Relaxed surfaces of Al (P63/mmc)

Miller indices refer to the conventional cell with roughly a = 2.8 Å, c = 23.1 Å. A slab's termination, or an adsorbate's site, needn't be the most stable one. Unless it was free, the lattice is the bulk crystal's, which may come from another functional.

A (10-13) slab (Al50), relaxed in r2SCAN:
50
Lattice="2.8222 0 0 1.4111 24.247 0 0 0 25.3259" pbc="T T F"
Al 2.822 7.541 7.066
Al 1.411 12.3 7.604
Al 2.822 4.908 7.834
Al 2.822 0.091 7.924
Al 1.411 2.504 7.925
Al 2.822 21.923 7.988
Al 1.411 19.491 8.065
Al 2.822 17.07 8.162
Al 1.411 9.616 8.327
Al 2.822 14.344 8.88
Al 1.411 6.908 9.398
Al 2.822 11.601 9.918
Al 1.411 4.243 10.191
Al 2.822 1.776 10.258
Al 2.822 23.61 10.278
Al 2.822 18.741 10.434
Al 1.411 21.172 10.355
Al 1.411 16.291 10.491
Al 2.822 8.927 10.733
Al 1.411 13.603 11.277
Al 2.822 6.219 11.718
Al 1.411 10.875 12.239
Al 2.822 3.516 12.506
Al 1.411 1.06 12.569
Al 1.411 22.888 12.62
Al 2.822 20.432 12.706
Al 2.822 15.557 12.82
Al 1.411 18.013 12.757
Al 1.411 8.199 13.087
Al 2.822 12.855 13.608
Al 1.411 5.47 14.049
Al 2.822 10.146 14.593
Al 1.411 2.783 14.835
Al 2.822 0.333 14.892
Al 1.411 19.71 15.048
Al 2.822 22.148 14.971
Al 1.411 14.83 15.135
Al 2.822 17.297 15.068
Al 2.822 7.472 15.408
Al 1.411 12.165 15.928
Al 2.822 4.73 16.446
Al 1.411 9.457 16.999
Al 2.822 2.003 17.164
Al 1.411 21.398 17.338
Al 2.822 23.829 17.261
Al 1.411 16.57 17.401
Al 2.822 18.982 17.402
Al 2.822 14.166 17.492
Al 1.411 6.774 17.722
Al 2.822 11.532 18.26

A (10-10) slab (Al50), relaxed in r2SCAN:
50
Lattice="2.8222 0 0 0 23.1118 0 0 0 27.7699" pbc="T T F"
Al 0 5.778 7.171
Al 1.411 3.481 7.905
Al 1.411 8.075 7.905
Al 0 1.182 8.6
Al 0 10.374 8.6
Al 1.411 12.678 9.314
Al 1.411 21.99 9.314
Al 1.411 5.778 9.596
Al 0 14.972 10.053
Al 0 19.696 10.053
Al 0 3.447 10.356
Al 0 8.109 10.356
Al 1.411 17.334 10.725
Al 1.411 1.151 11.075
Al 1.411 10.405 11.075
Al 0 12.705 11.79
Al 0 21.963 11.79
Al 0 5.778 12.018
Al 1.411 15.019 12.521
Al 1.411 19.648 12.521
Al 1.411 3.458 12.786
Al 1.411 8.098 12.786
Al 0 17.334 13.269
Al 0 1.159 13.527
Al 0 10.397 13.527
Al 1.411 12.715 14.243
Al 1.411 21.953 14.243
Al 1.411 5.778 14.501
Al 0 15.014 14.984
Al 0 19.653 14.984
Al 0 3.464 15.249
Al 0 8.092 15.249
Al 1.411 17.334 15.752
Al 1.411 1.149 15.98
Al 1.411 10.407 15.98
Al 0 12.707 16.695
Al 0 21.96 16.695
Al 0 5.778 17.045
Al 1.411 15.003 17.414
Al 1.411 19.665 17.414
Al 1.411 3.416 17.717
Al 1.411 8.14 17.717
Al 0 17.334 18.174
Al 0 1.122 18.456
Al 0 10.434 18.456
Al 1.411 12.738 19.17
Al 1.411 21.93 19.17
Al 0 15.037 19.865
Al 0 19.631 19.865
Al 1.411 17.334 20.599

A (0001) slab (Al10), relaxed in r2SCAN with the first 6 atoms held:
10
Lattice="2.8222 0 0 -1.4111 2.4441 0 0 0 34.705" pbc="T T F"
Al 1.411 0.815 11.584
Al 0 1.629 13.891
Al 0 0 16.189
Al 1.411 0.815 18.516
Al 0 0 20.843
Al 0 1.629 23.14
Al 0 1.629 6.984
Al 0 0 9.303
Al 1.411 0.815 25.422
Al 0 0 27.737

A (10-12) slab (Al50), relaxed in r2SCAN:
50
Lattice="2.8222 0 0 0 23.623 0 0 0 27.3043" pbc="T T F"
Al 0 7.771 7.134
Al 0 5.213 8.154
Al 1.411 9.889 8.284
Al 1.411 2.823 8.454
Al 0 0.442 8.7
Al 1.411 21.675 8.972
Al 0 19.269 9.263
Al 0 12.028 9.44
Al 1.411 7.329 9.523
Al 1.411 16.865 9.558
Al 1.411 14.21 10.496
Al 1.411 4.76 10.577
Al 0 9.451 10.695
Al 0 2.34 10.862
Al 1.411 23.564 11.114
Al 0 21.149 11.4
Al 1.411 18.736 11.682
Al 0 6.867 11.903
Al 1.411 11.594 11.853
Al 0 16.306 11.931
Al 0 4.275 12.971
Al 0 13.723 12.986
Al 1.411 8.977 13.07
Al 1.411 1.855 13.247
Al 0 23.069 13.509
Al 1.411 20.636 13.795
Al 0 18.227 14.058
Al 0 11.106 14.235
Al 1.411 6.36 14.318
Al 1.411 15.808 14.334
Al 1.411 3.777 15.373
Al 1.411 13.216 15.401
Al 0 8.489 15.452
Al 0 1.347 15.622
Al 1.411 22.557 15.904
Al 0 20.142 16.19
Al 1.411 17.743 16.442
Al 1.411 10.631 16.609
Al 0 15.322 16.727
Al 0 5.873 16.808
Al 0 3.217 17.746
Al 0 12.754 17.782
Al 1.411 8.055 17.864
Al 1.411 0.814 18.041
Al 0 22.031 18.333
Al 1.411 19.641 18.605
Al 0 17.26 18.85
Al 0 10.194 19.02
Al 1.411 14.87 19.151
Al 1.411 12.312 20.17

A (20-23) slab (Al90), relaxed in r2SCAN with the first 40 atoms held:
90
Lattice="2.8222 0 0 1.4111 46.8015 0 0 0 27.071" pbc="T T F"
Al 1.411 19.035 11.184
Al 1.411 0.246 11.503
Al 2.822 16.609 11.624
Al 1.411 11.914 11.705
Al 1.411 32.973 11.745
Al 2.822 37.648 11.662
Al 2.822 7.239 11.788
Al 2.822 28.278 11.826
Al 1.411 44.641 11.947
Al 1.411 25.852 12.266
Al 2.822 42.244 12.391
Al 2.822 23.455 12.71
Al 1.411 39.818 12.831
Al 2.822 14.056 12.869
Al 2.822 35.124 12.912
Al 2.822 4.685 13.033
Al 1.411 9.38 12.952
Al 1.411 30.448 12.995
Al 1.411 21.049 13.154
Al 1.411 2.26 13.473
Al 2.822 18.652 13.598
Al 1.411 46.664 13.917
Al 1.411 16.226 14.038
Al 2.822 11.531 14.119
Al 1.411 37.265 14.076
Al 1.411 6.856 14.202
Al 1.411 27.895 14.24
Al 2.822 32.59 14.159
Al 2.822 44.258 14.361
Al 2.822 25.469 14.68
Al 1.411 41.861 14.805
Al 1.411 23.072 15.124
Al 2.822 39.436 15.245
Al 1.411 13.673 15.283
Al 1.411 34.741 15.325
Al 1.411 4.303 15.447
Al 2.822 8.998 15.366
Al 2.822 30.065 15.409
Al 2.822 20.666 15.568
Al 2.822 1.877 15.887
Al 2.822 7.978 7.051
Al 2.822 28.998 7.058
Al 1.411 26.585 7.451
Al 2.822 24.188 7.825
Al 1.411 10.155 8.113
Al 2.822 5.413 8.174
Al 1.411 31.176 8.163
Al 1.411 21.807 8.26
Al 1.411 3.02 8.641
Al 2.822 19.417 8.731
Al 2.822 0.633 9.074
Al 1.411 17.042 9.207
Al 2.822 12.308 9.255
Al 2.822 33.336 9.308
Al 1.411 7.615 9.422
Al 1.411 28.628 9.447
Al 2.822 45.03 9.51
Al 2.822 26.189 9.875
Al 1.411 42.632 9.947
Al 1.411 14.463 10.32
Al 1.411 23.807 10.273
Al 2.822 40.229 10.443
Al 2.822 9.776 10.548
Al 1.411 35.492 10.49
Al 1.411 5.067 10.616
Al 2.822 30.821 10.599
Al 2.822 21.421 10.723
Al 2.822 2.655 11.073
Al 1.411 18.281 16.006
Al 2.822 46.283 16.367
Al 1.411 11.14 16.522
Al 2.822 15.864 16.457
Al 2.822 36.918 16.455
Al 2.822 27.481 16.645
Al 1.411 32.224 16.576
Al 2.822 6.454 16.655
Al 1.411 43.899 16.801
Al 1.411 25.092 17.126
Al 2.822 41.496 17.216
Al 2.822 13.317 17.647
Al 2.822 22.69 17.576
Al 2.822 34.401 17.742
Al 1.411 39.115 17.697
Al 1.411 8.588 17.803
Al 1.411 20.315 18.019
Al 2.822 17.927 18.436
Al 2.822 10.765 18.938
Al 1.411 15.528 18.895
Al 1.411 36.577 18.856
Al 1.411 12.95 20.016

A (10-11) slab (Al50), relaxed in r2SCAN with the first 24 atoms held:
50
Lattice="2.8222 0 0 1.4111 23.2406 0 0 0 27.8535" pbc="T T F"
Al 2.822 14.41 11.171
Al 1.411 9.745 11.497
Al 2.822 19.038 11.661
Al 2.822 5.06 11.821
Al 1.411 16.638 12.226
Al 1.411 2.661 12.387
Al 2.822 11.954 12.55
Al 1.411 7.289 12.876
Al 2.822 0.29 12.955
Al 2.822 21.151 13.523
Al 1.411 14.153 13.602
Al 2.822 9.488 13.928
Al 1.411 18.78 14.091
Al 1.411 4.803 14.252
Al 2.822 16.381 14.657
Al 2.822 2.404 14.817
Al 1.411 11.696 14.981
Al 2.822 7.032 15.307
Al 1.411 0.033 15.386
Al 2.822 13.896 16.032
Al 1.411 20.894 15.953
Al 1.411 9.231 16.358
Al 2.822 18.523 16.522
Al 2.822 4.546 16.682
Al 2.822 5.57 7.048
Al 1.411 3.161 7.546
Al 1.411 7.811 8.022
Al 2.822 0.778 8.051
Al 2.822 21.639 8.59
Al 2.822 10.028 9.023
Al 1.411 19.285 9.18
Al 1.411 5.312 9.435
Al 2.822 16.925 9.796
Al 2.822 2.886 9.976
Al 1.411 12.223 10.086
Al 1.411 0.516 10.511
Al 2.822 7.562 10.456
Al 1.411 21.391 11.07
Al 1.411 16.142 17.095
Al 1.411 2.143 17.288
Al 2.822 11.426 17.401
Al 1.411 6.766 17.768
Al 1.411 23.018 17.867
Al 1.411 13.661 18.41
Al 2.822 20.668 18.43
Al 2.822 8.959 18.825
Al 1.411 18.303 18.97
Al 2.822 15.931 19.542
Al 1.411 11.189 19.832
Al 2.822 13.436 20.812

A (20-21) slab (Al90), relaxed in r2SCAN with the first 42 atoms held:
90
Lattice="2.8222 0 0 1.4111 46.2881 0 0 0 27.4243" pbc="T T F"
Al 1.411 10.087 11.272
Al 2.822 26.268 11.312
Al 1.411 44.792 11.475
Al 1.411 17.009 11.638
Al 2.822 30.915 11.557
Al 2.822 5.426 11.841
Al 2.822 37.808 11.922
Al 1.411 23.93 12.004
Al 2.822 12.348 12.207
Al 2.822 42.455 12.168
Al 1.411 3.059 12.532
Al 1.411 33.166 12.492
Al 2.822 21.583 12.696
Al 1.411 7.706 12.778
Al 1.411 40.088 12.858
Al 1.411 14.599 13.142
Al 2.822 28.505 13.062
Al 2.822 0.722 13.224
Al 1.411 19.246 13.388
Al 2.822 35.427 13.428
Al 2.822 9.958 13.713
Al 1.411 26.139 13.752
Al 2.822 44.663 13.916
Al 1.411 30.786 13.998
Al 2.822 16.879 14.079
Al 1.411 5.297 14.282
Al 2.822 23.801 14.445
Al 1.411 37.678 14.363
Al 1.411 12.218 14.648
Al 1.411 42.326 14.608
Al 2.822 33.037 14.933
Al 2.822 2.93 14.973
Al 1.411 21.454 15.136
Al 2.822 7.577 15.218
Al 2.822 39.959 15.299
Al 1.411 28.376 15.502
Al 2.822 14.47 15.583
Al 1.411 0.593 15.665
Al 2.822 19.117 15.829
Al 1.411 35.298 15.868
Al 1.411 9.829 16.153
Al 2.822 26.01 16.193
Al 2.823 5.688 7.04
Al 1.412 3.312 7.673
Al 1.413 7.969 7.915
Al 2.822 28.755 8.223
Al 2.822 0.959 8.302
Al 2.824 10.23 8.8
Al 1.412 26.4 8.863
Al 2.822 44.907 8.986
Al 1.414 31.029 9.116
Al 1.412 5.551 9.445
Al 2.822 24.054 9.533
Al 1.414 12.498 9.73
Al 1.41 42.586 9.691
Al 2.825 33.294 10.024
Al 2.822 3.161 10.112
Al 1.411 21.715 10.228
Al 2.824 7.85 10.359
Al 2.819 40.259 10.407
Al 1.412 28.632 10.649
Al 2.822 14.735 10.657
Al 1.411 0.826 10.777
Al 2.824 19.376 10.925
Al 1.413 35.551 10.965
Al 1.412 44.562 16.379
Al 1.411 16.762 16.521
Al 2.821 30.654 16.473
Al 2.824 5.168 16.837
Al 2.823 37.549 16.774
Al 1.415 23.679 16.917
Al 2.825 42.234 17.031
Al 2.821 12.072 17.075
Al 1.409 32.921 17.389
Al 1.413 2.793 17.453
Al 2.824 21.338 17.594
Al 1.41 7.461 17.701
Al 1.413 39.862 17.698
Al 1.41 14.354 17.972
Al 2.826 0.469 18.157
Al 1.411 19.009 18.29
Al 2.823 35.185 18.339
Al 2.818 9.69 18.633
Al 2.825 44.438 18.848
Al 2.822 16.674 18.988
Al 1.413 37.459 19.224
Al 1.408 11.964 19.52
Al 1.412 42.094 19.481
Al 2.825 39.736 20.107
Al 2.819 14.25 20.384
